Relaxed structures: Ca3BeN2O

In Ca3BeN2O, every Ca atom was replaced by Mg or Zn. Each began in the structure of Ca3BeN2O, and the atoms and the lattice relaxed within its symmetry.

Ca3BeN2O (P4/mmm), relaxed in r2SCAN (our DFT code):
{"group": "P4/mmm", "cell": {"a": 3.504, "c": 8.11}, "sites": [["Be", "1b", 0, 0, 0.5], ["Ca", "1a", 0, 0, 0], ["Ca", "2h", 0.5, 0.5, 0.2826], ["N", "2g", 0, 0, 0.3106], ["O", "1c", 0.5, 0.5, 0]]}

Ca3BeN2O (P4/mmm), relaxed in PBEsol (our DFT code):
{"group": "P4/mmm", "cell": {"a": 3.478, "c": 8.072}, "sites": [["Be", "1b", 0, 0, 0.5], ["Ca", "1a", 0, 0, 0], ["Ca", "2h", 0.5, 0.5, 0.2825], ["N", "2g", 0, 0, 0.3091], ["O", "1c", 0.5, 0.5, 0]]}

Ca3BeN2O (P4/mmm), relaxed in PBEsol+U (VASP):
{"group": "P4/mmm", "cell": {"a": 3.483, "c": 8.083}, "sites": [["Be", "1b", 0, 0, 0.5], ["Ca", "1a", 0, 0, 0], ["Ca", "2h", 0.5, 0.5, 0.2827], ["N", "2g", 0, 0, 0.3093], ["O", "1c", 0.5, 0.5, 0]]}

Ca3BeN2O (P4/mmm), relaxed in TM (VASP):
{"group": "P4/mmm", "cell": {"a": 3.508, "c": 8.113}, "sites": [["Be", "1b", 0, 0, 0.5], ["Ca", "1a", 0, 0, 0], ["Ca", "2h", 0.5, 0.5, 0.2847], ["N", "2g", 0, 0, 0.3102], ["O", "1c", 0.5, 0.5, 0]]}

Ca3BeN2O (P4/mmm), relaxed in LAK (VASP):
{"group": "P4/mmm", "cell": {"a": 3.533, "c": 8.16}, "sites": [["Be", "1b", 0, 0, 0.5], ["Ca", "1a", 0, 0, 0], ["Ca", "2h", 0.5, 0.5, 0.2828], ["N", "2g", 0, 0, 0.312], ["O", "1c", 0.5, 0.5, 0]]}

Ca3BeN2O (P4/mmm), relaxed in HSE06 (our DFT code):
{"group": "P4/mmm", "cell": {"a": 3.503, "c": 8.115}, "sites": [["Be", "1b", 0, 0, 0.5], ["Ca", "1a", 0, 0, 0], ["Ca", "2h", 0.5, 0.5, 0.2824], ["N", "2g", 0, 0, 0.3112], ["O", "1c", 0.5, 0.5, 0]]}

Ca3BeN2O (P4/mmm), relaxed in HISS (our DFT code):
{"group": "P4/mmm", "cell": {"a": 3.492, "c": 8.11}, "sites": [["Be", "1b", 0, 0, 0.5], ["Ca", "1a", 0, 0, 0], ["Ca", "2h", 0.5, 0.5, 0.2819], ["N", "2g", 0, 0, 0.3123], ["O", "1c", 0.5, 0.5, 0]]}

Mg3BeN2O (P4/mmm), relaxed in PBEsol (our DFT code):
{"group": "P4/mmm", "cell": {"a": 3.078, "c": 7.568}, "sites": [["Be", "1b", 0, 0, 0.5], ["Mg", "1a", 0, 0, 0], ["Mg", "2h", 0.5, 0.5, 0.2673], ["N", "2g", 0, 0, 0.2974], ["O", "1c", 0.5, 0.5, 0]]}

Mg3BeN2O (P4/mmm), relaxed in PBEsol+U (VASP):
{"group": "P4/mmm", "cell": {"a": 3.074, "c": 7.567}, "sites": [["Be", "1b", 0, 0, 0.5], ["Mg", "1a", 0, 0, 0], ["Mg", "2h", 0.5, 0.5, 0.2672], ["N", "2g", 0, 0, 0.2974], ["O", "1c", 0.5, 0.5, 0]]}

Mg3BeN2O (P4/mmm), relaxed in LAK (VASP):
{"group": "P4/mmm", "cell": {"a": 3.075, "c": 7.556}, "sites": [["Be", "1b", 0, 0, 0.5], ["Mg", "1a", 0, 0, 0], ["Mg", "2h", 0.5, 0.5, 0.2661], ["N", "2g", 0, 0, 0.2985], ["O", "1c", 0.5, 0.5, 0]]}

Mg3BeN2O (P4/mmm), relaxed in HISS (our DFT code):
{"group": "P4/mmm", "cell": {"a": 3.062, "c": 7.537}, "sites": [["Be", "1b", 0, 0, 0.5], ["Mg", "1a", 0, 0, 0], ["Mg", "2h", 0.5, 0.5, 0.2656], ["N", "2g", 0, 0, 0.2992], ["O", "1c", 0.5, 0.5, 0]]}

Zn3BeN2O (P4/mmm), unstable to distortion according to a learned potential, relaxed in PBEsol (our DFT code):
{"group": "P4/mmm", "cell": {"a": 3.065, "c": 7.471}, "sites": [["Be", "1b", 0, 0, 0.5], ["N", "2g", 0, 0, 0.2935], ["O", "1c", 0.5, 0.5, 0], ["Zn", "1a", 0, 0, 0], ["Zn", "2h", 0.5, 0.5, 0.2722]]}

Zn3BeN2O (P4/mmm), unstable to distortion according to a learned potential, relaxed in PBEsol+U (VASP):
{"group": "P4/mmm", "cell": {"a": 3.011, "c": 7.423}, "sites": [["Be", "1b", 0, 0, 0.5], ["N", "2g", 0, 0, 0.2927], ["O", "1c", 0.5, 0.5, 0], ["Zn", "1a", 0, 0, 0], ["Zn", "2h", 0.5, 0.5, 0.2685]]}

Zn3BeN2O (P4/mmm), unstable to distortion according to a learned potential, relaxed in LAK (VASP):
{"group": "P4/mmm", "cell": {"a": 3.109, "c": 7.579}, "sites": [["Be", "1b", 0, 0, 0.5], ["N", "2g", 0, 0, 0.298], ["O", "1c", 0.5, 0.5, 0], ["Zn", "1a", 0, 0, 0], ["Zn", "2h", 0.5, 0.5, 0.2716]]}

Zn3BeN2O (P4/mmm), unstable to distortion according to a learned potential, relaxed in HSE06 (our DFT code):
{"group": "P4/mmm", "cell": {"a": 3.078, "c": 7.522}, "sites": [["Be", "1b", 0, 0, 0.5], ["N", "2g", 0, 0, 0.2967], ["O", "1c", 0.5, 0.5, 0], ["Zn", "1a", 0, 0, 0], ["Zn", "2h", 0.5, 0.5, 0.2701]]}

Zn3BeN2O (P4/mmm), unstable to distortion according to a learned potential, relaxed in HISS (our DFT code):
{"group": "P4/mmm", "cell": {"a": 3.06, "c": 7.495}, "sites": [["Be", "1b", 0, 0, 0.5], ["N", "2g", 0, 0, 0.2972], ["O", "1c", 0.5, 0.5, 0], ["Zn", "1a", 0, 0, 0], ["Zn", "2h", 0.5, 0.5, 0.2691]]}
